Relaxed surfaces of Nd2Co2In (P4/mbm)

Miller indices refer to the conventional cell with roughly a = 7.5 Å, c = 3.8 Å. A slab's termination, or an adsorbate's site, needn't be the most stable one. Unless it was free, the lattice is the bulk crystal's, which may come from another functional.

A (210) slab (32 Co, 16 In and 32 Nd atoms, net moment 3.6 μB), relaxed in r2SCAN with the first 30 atoms held:
80
Lattice="7.8508 0 0 0 16.8681 0 0 0 28.7557" pbc="T T F"
Co 0 15.538 12.106
Co 3.925 15.538 12.106
Nd 1.963 13.353 12.568
Nd 5.888 13.353 12.568
Nd 1.963 3.983 13.036
Nd 5.888 3.983 13.036
In 0 6.747 13.177
In 3.925 6.747 13.177
Nd 1.963 9.512 13.319
Nd 5.888 9.512 13.319
Nd 1.963 0.141 13.787
Nd 5.888 0.141 13.787
Co 0 14.824 14.248
Co 3.925 14.824 14.248
Co 0 2.303 14.507
Co 3.925 2.303 14.507
In 0 11.808 14.864
In 3.925 11.808 14.864
Co 0 4.445 15.221
Co 3.925 4.445 15.221
Co 0 8.791 15.48
Co 3.925 8.791 15.48
Nd 1.963 6.606 15.942
Nd 5.888 6.606 15.942
Nd 1.963 14.104 16.41
Nd 5.888 14.104 16.41
In 0 0 16.551
In 3.925 0 16.551
Nd 1.963 2.764 16.692
Nd 5.888 2.764 16.692
Nd 1.963 4.682 7.524
In 0.377 8.176 8.249
In 3.548 8.176 8.249
Co 0.84 1.727 8.871
Co 3.086 1.727 8.871
Co 4.161 5.648 8.869
Co 7.616 5.648 8.869
Nd 5.888 3.248 9.077
Nd 5.888 10.777 9.549
Nd 1.963 10.94 9.515
Co 0.863 3.637 9.934
Co 3.062 3.637 9.934
In 4.049 13.547 9.945
In 7.727 13.547 9.945
Nd 5.888 16.286 9.949
Nd 1.963 16.177 9.995
Nd 5.888 7.298 10.455
Nd 1.963 6.593 10.578
Co 0.232 9.152 10.914
Co 3.693 9.152 10.914
Co 4.422 5.064 11.044
Co 7.355 5.064 11.044
In 3.961 1.625 11.518
In 7.816 1.625 11.518
Co 4.002 11.209 11.689
Co 7.774 11.209 11.689
Nd 1.963 10.262 17.02
Nd 5.888 10.295 17.07
Co 3.94 8.026 17.709
Co 7.836 8.026 17.709
Co 0.089 12.41 17.983
Co 3.836 12.41 17.983
In 4.002 5.086 18.235
In 7.774 5.086 18.235
Co 4.026 14.569 18.534
Co 7.75 14.569 18.534
Co 4.056 2.033 18.943
Co 7.72 2.033 18.943
Nd 1.963 16.686 19.22
Nd 5.888 16.72 19.407
Nd 1.963 7.422 19.586
Nd 5.888 7.479 19.641
In 0.067 10.116 19.684
In 3.859 10.116 19.684
Nd 5.888 12.762 19.946
Nd 1.963 12.857 20
Nd 1.963 3.54 20.367
Nd 5.888 3.42 20.541
Co 0.425 1.407 21
Co 3.5 1.407 21

A (100) slab (8 Co, 4 In and 8 Nd atoms), relaxed in r2SCAN:
20
Lattice="3.9254 0 0 0 7.5436 0 0 0 29.5603" pbc="T T F"
Nd 1.963 6.222 7.856
Co 0 0.975 8.4
In 0 3.75 9.188
Co 0 6.704 9.708
Nd 1.963 1.333 10.495
Nd 1.963 5.137 11.555
Co 0 2.933 12.076
In 0 7.528 12.904
Co 0 4.536 13.681
Nd 1.963 2.375 14.267
Nd 1.963 6.147 15.293
Co 0 0.764 15.879
In 0 3.757 16.656
Co 0 6.705 17.485
Nd 1.963 1.365 18.006
Nd 1.963 5.104 19.065
Co 0 2.932 19.852
In 0 7.52 20.372
Co 0 4.746 21.162
Nd 1.963 2.449 21.704

A (201) slab (16 Co, 8 In and 16 Nd atoms), relaxed in r2SCAN with the first 20 atoms held:
40
Lattice="7.5436 0 0 0 10.8877 0 0 0 24.8305" pbc="T T F"
Co 6.745 3.601 10.48
Co 4.57 9.045 10.48
Nd 6.181 0.688 10.678
Nd 5.134 6.132 10.678
In 3.772 3.048 11.055
In 0 8.491 11.055
Nd 1.362 5.407 11.433
Nd 2.409 10.851 11.433
Co 0.798 2.494 11.631
Co 2.974 7.938 11.631
Co 4.57 0.987 13.2
Co 6.745 6.431 13.2
Nd 6.181 3.519 13.398
Nd 5.134 8.963 13.398
In 0 0.434 13.775
In 3.772 5.878 13.775
Nd 2.409 2.793 14.153
Nd 1.362 8.237 14.153
Co 0.798 5.325 14.351
Co 2.974 10.769 14.351
Co 6.625 0.646 7.966
Co 4.691 6.089 7.966
Nd 5.112 3.32 8.092
Nd 6.204 8.764 8.092
In 3.78 0.175 8.412
In 7.535 5.619 8.412
Nd 1.335 2.57 8.744
Nd 2.437 8.013 8.744
Co 2.893 5.089 8.839
Co 0.88 10.534 8.838
Co 4.651 3.836 15.992
Co 6.663 9.279 15.993
Nd 5.107 0.913 16.087
Nd 6.209 6.356 16.087
In 0.008 3.307 16.419
In 3.764 8.751 16.419
Nd 1.339 0.161 16.739
Nd 2.432 5.606 16.739
Co 2.853 2.837 16.865
Co 0.919 8.28 16.864

A (221) slab (20 Co, 10 In and 20 Nd atoms, net moment 0.5 μB), relaxed in r2SCAN:
50
Lattice="10.6683 0 0 5.3342 9.4915 0 0 0 26.5503" pbc="T T F"
Nd 6.201 6.829 8.023
Nd 8.013 1.486 8.389
Co 9.651 6.938 8.941
In 5.308 3.546 8.99
In 10.775 3.544 9.027
Co 12.072 8.101 9.016
Co 14.396 8.306 9.037
Nd 13.36 5.607 9.323
Co 7.715 7.636 9.934
Nd 4.554 0.337 9.955
Nd 0.7 0.462 9.967
Co 2.687 2.792 10.11
Nd 8.057 4.833 10.537
Co 9.117 2.036 10.902
Co 6.829 2.067 10.911
In 5.316 6.832 11.103
In 10.802 6.691 11.206
Nd 13.309 8.847 11.576
Co 2.692 1.37 11.857
Nd 11.452 3.596 12.232
Nd 4.596 3.663 12.177
Co 13.345 5.922 12.299
Nd 8.011 7.955 12.849
Co 9.125 5.196 13.213
In 5.334 0.498 13.275
In 10.668 0.498 13.275
Co 6.878 5.291 13.337
Nd 7.992 2.532 13.701
Co 2.658 4.565 14.251
Nd 4.55 6.892 14.318
Nd 11.406 6.824 14.373
Co 13.311 9.117 14.693
Nd 2.693 1.64 14.974
In 5.2 3.797 15.345
In 10.687 3.655 15.447
Co 9.173 8.421 15.64
Co 6.885 8.452 15.648
Nd 7.946 5.655 16.013
Co 13.315 7.695 16.441
Nd 9.968 0.535 16.583
Nd 6.115 0.659 16.595
Co 8.288 2.852 16.617
Nd 13.311 4.88 17.227
Co 1.607 2.181 17.514
Co 3.93 2.387 17.534
In 5.228 6.944 17.524
Co 6.352 3.549 17.61
In 10.695 6.941 17.56
Nd 7.989 9.002 18.162
Nd 9.801 3.659 18.527

A (211) slab (20 Co, 10 In and 20 Nd atoms, net moment 2 μB), relaxed in r2SCAN with the first 16 atoms held:
50
Lattice="8.5038 0 0 -3.6239 10.2669 0 0 0 27.5004" pbc="T T F"
In 3.068 7.086 12.065
Co 5.588 1.616 12.877
Nd 5.183 4.561 12.882
Co -1.382 9.104 13.073
Nd 4.299 10.023 13.237
In -0.278 3.134 13.344
Nd 0.025 6.512 13.451
Co 5.706 7.431 13.615
Nd 2.765 1.706 13.806
Co 2.36 4.651 13.811
In 1.256 9.448 14.623
Co 3.776 3.978 15.436
Nd 3.371 6.923 15.441
Co 0.43 1.199 15.632
Nd 6.111 2.118 15.796
In 6.414 5.496 15.903
Nd 0.229 0.044 7.884
Co 5.734 7.299 7.965
Co 2.254 4.367 8.216
Nd -0.554 5.227 8.2
In -0.293 8.67 8.337
Nd 3.639 1.786 8.406
Co 1.007 2.597 8.731
Nd 2.753 7.301 8.702
Co 2.189 10.081 8.813
In 4.854 4.775 9.411
Co 3.785 9.525 10.238
Nd 6.969 2.213 10.329
Co 0.483 6.745 10.425
Nd -2.409 7.65 10.721
In 1.531 0.773 10.793
Nd 1.839 4.168 10.966
Co -0.984 5.067 11.016
Co 4.128 2.273 11.211
Nd 0.946 9.612 11.317
Nd -1.762 8.901 15.966
Nd 0.929 4.061 16.244
Co 3.831 9.797 16.29
Co 0.556 7.031 16.473
In 3.061 1.553 17.36
Co 2.005 6.266 18
Nd 1.558 9.237 17.98
Co 7.173 3.614 18.185
Nd 4.348 4.456 18.337
In 4.615 7.86 18.343
Co 5.737 1.929 18.503
Nd 0.004 0.978 18.555
Co -1.378 9.332 18.705
Nd -0.861 6.364 18.828
In 1.222 3.974 19.379

A (301) slab (24 Co, 12 In and 24 Nd atoms), relaxed in r2SCAN:
60
Lattice="7.5436 0 0 0 13.9852 0 0 0 28.5099" pbc="T T F"
Co 4.869 10.455 8.029
Nd 2.396 12.286 8.423
Nd 5.082 7.651 8.609
In 7.506 9.997 8.604
Co 6.606 5.005 9.043
Co 3.06 9.63 9.079
Nd 1.336 7.071 9.372
In 3.766 4.625 9.569
Nd 6.139 2.244 9.676
Co 4.743 13.593 9.905
Co 0.878 4.184 10.035
Nd 2.373 1.699 10.429
In 7.498 13.185 10.52
Co 6.704 8.285 10.843
Nd 5.104 10.859 10.78
Co 2.933 12.929 11.077
In 3.759 7.898 11.574
Nd 1.395 10.31 11.556
Nd 6.196 5.542 11.711
Co 4.574 3.012 11.918
Co 0.821 7.512 12.242
Nd 2.371 4.972 12.565
In 7.518 2.593 12.654
Nd 5.106 0.204 12.762
Co 6.712 11.69 13.116
Co 2.934 2.13 13.243
Nd 1.337 13.605 13.647
Nd 6.19 8.794 13.815
In 3.764 11.226 13.775
Co 4.562 6.307 14.152
Co 0.791 10.728 14.358
In 7.535 5.81 14.735
Nd 2.419 8.241 14.696
Nd 5.109 3.429 14.863
Co 6.707 0.919 15.268
Co 2.94 5.344 15.393
Nd 1.334 2.846 15.748
In 3.746 0.456 15.856
Nd 6.143 12.063 15.946
Co 4.594 9.523 16.27
Co 0.803 0.038 16.592
Nd 2.425 11.492 16.8
In 7.53 9.137 16.936
Nd 5.166 6.724 16.954
Co 6.703 4.105 17.434
Nd 1.332 6.175 17.73
Co 2.933 8.747 17.667
In 3.725 3.849 17.99
Nd 6.144 1.35 18.082
Co 4.652 12.85 18.477
Co 0.971 3.441 18.605
Nd 2.368 0.805 18.834
In 7.538 12.409 18.941
Nd 5.108 9.963 19.14
Co 6.833 7.404 19.434
Co 2.835 12.03 19.468
In 3.734 7.035 19.906
Nd 1.311 9.383 19.9
Nd 6.168 4.747 20.088
Co 1.098 6.577 20.483

A (211) slab (40 Co, 20 In and 40 Nd atoms, net moment 3.7 μB), relaxed in r2SCAN:
100
Lattice="10.8877 0 0 -5.2267 16.0379 0 0 0 28.3127" pbc="T T F"
In 5.59 16.021 8.111
Nd -0.003 6.886 8.704
Nd 2.648 14.849 8.679
Co 7.841 7.273 8.771
Co -0.326 15.345 8.776
Nd -2.891 13.872 8.945
Co 3.409 3.536 9.01
Nd 5.144 5.897 8.993
Co 6.154 11.571 9.036
In 8.306 4.505 9.136
Nd 0.498 3.093 9.195
Nd 3.347 11.096 9.222
In 0.218 12.474 9.173
Co 5.046 13.496 9.314
Co 8.932 1.488 9.484
Nd 6.01 2.07 9.484
Co 2.169 5.311 9.547
Nd -2.084 10.058 9.526
Co 0.744 9.714 9.654
In 2.863 0.919 10.137
In 5.729 8.954 10.197
Co 7.752 0.391 11.041
Nd 2.621 7.803 11.137
Co -0.315 8.394 11.077
Co 6.227 4.387 11.196
Co -1.881 12.396 11.191
Nd 5.446 15.802 11.254
Nd 8.03 6.825 11.53
Nd -0.011 14.842 11.513
In 0.245 5.403 11.621
In 3.081 13.408 11.593
Nd 6.15 12.008 11.742
Nd 3.348 3.968 11.772
Co 5.122 6.326 11.804
Co -2.881 14.351 11.848
Co 3.619 10.482 12.036
Co 0.805 2.485 12.077
Nd 8.757 3.004 12.093
Nd 0.705 11.052 12.164
In 5.706 1.845 12.826
In -2.38 9.874 12.858
Nd 2.572 0.71 13.678
Co -0.359 1.315 13.67
Nd 5.402 8.698 13.655
Co 2.489 9.283 13.652
Co 9.064 5.392 13.897
Co 1.041 13.412 13.955
Nd -0.031 7.732 14.07
Nd 2.805 15.736 14.064
Nd 6.126 4.899 14.243
In 3.048 6.316 14.156
Nd -1.936 12.933 14.249
In 5.878 14.335 14.156
Co 7.919 7.239 14.416
Co -0.172 15.257 14.358
Co 6.454 11.316 14.643
Nd 3.523 11.921 14.634
Co 3.606 3.348 14.661
Nd 0.693 3.934 14.657
In 8.475 2.757 15.455
In 0.389 10.786 15.487
Nd 5.39 1.579 16.148
Nd -2.662 9.627 16.22
Co 5.29 10.147 16.236
Co 2.476 2.15 16.276
Co 0.973 6.305 16.508
Nd 2.747 8.664 16.54
Co 3.749 14.319 16.465
Nd -0.055 0.623 16.571
In 5.85 7.229 16.691
In -2.212 15.261 16.72
Nd 8.953 5.806 16.783
Nd 0.88 13.827 16.8
Co 7.976 0.236 17.122
Co -0.131 8.244 17.117
Nd 6.31 12.867 17.059
Co 6.41 4.237 17.236
Nd 3.475 4.828 17.176
Co -1.657 12.241 17.271
In 0.366 3.677 18.115
In 3.233 11.712 18.175
Co 5.352 2.918 18.658
Nd 8.179 2.573 18.786
Co 3.926 7.32 18.766
Nd 0.085 10.561 18.829
Co -2.837 11.143 18.829
Co -4.178 15.173 18.998
In 5.877 0.158 19.14
Nd 2.749 1.535 19.091
Nd 5.597 9.538 19.117
In -2.211 8.126 19.177
Co -0.059 1.06 19.277
Nd 0.951 6.734 19.32
Co 2.687 9.096 19.303
Nd 3.759 14.797 19.368
Co -1.745 5.358 19.542
Co 1.195 13.324 19.537
Nd 6.098 5.745 19.609
Nd -1.78 13.82 19.634
In 6.166 12.648 20.202
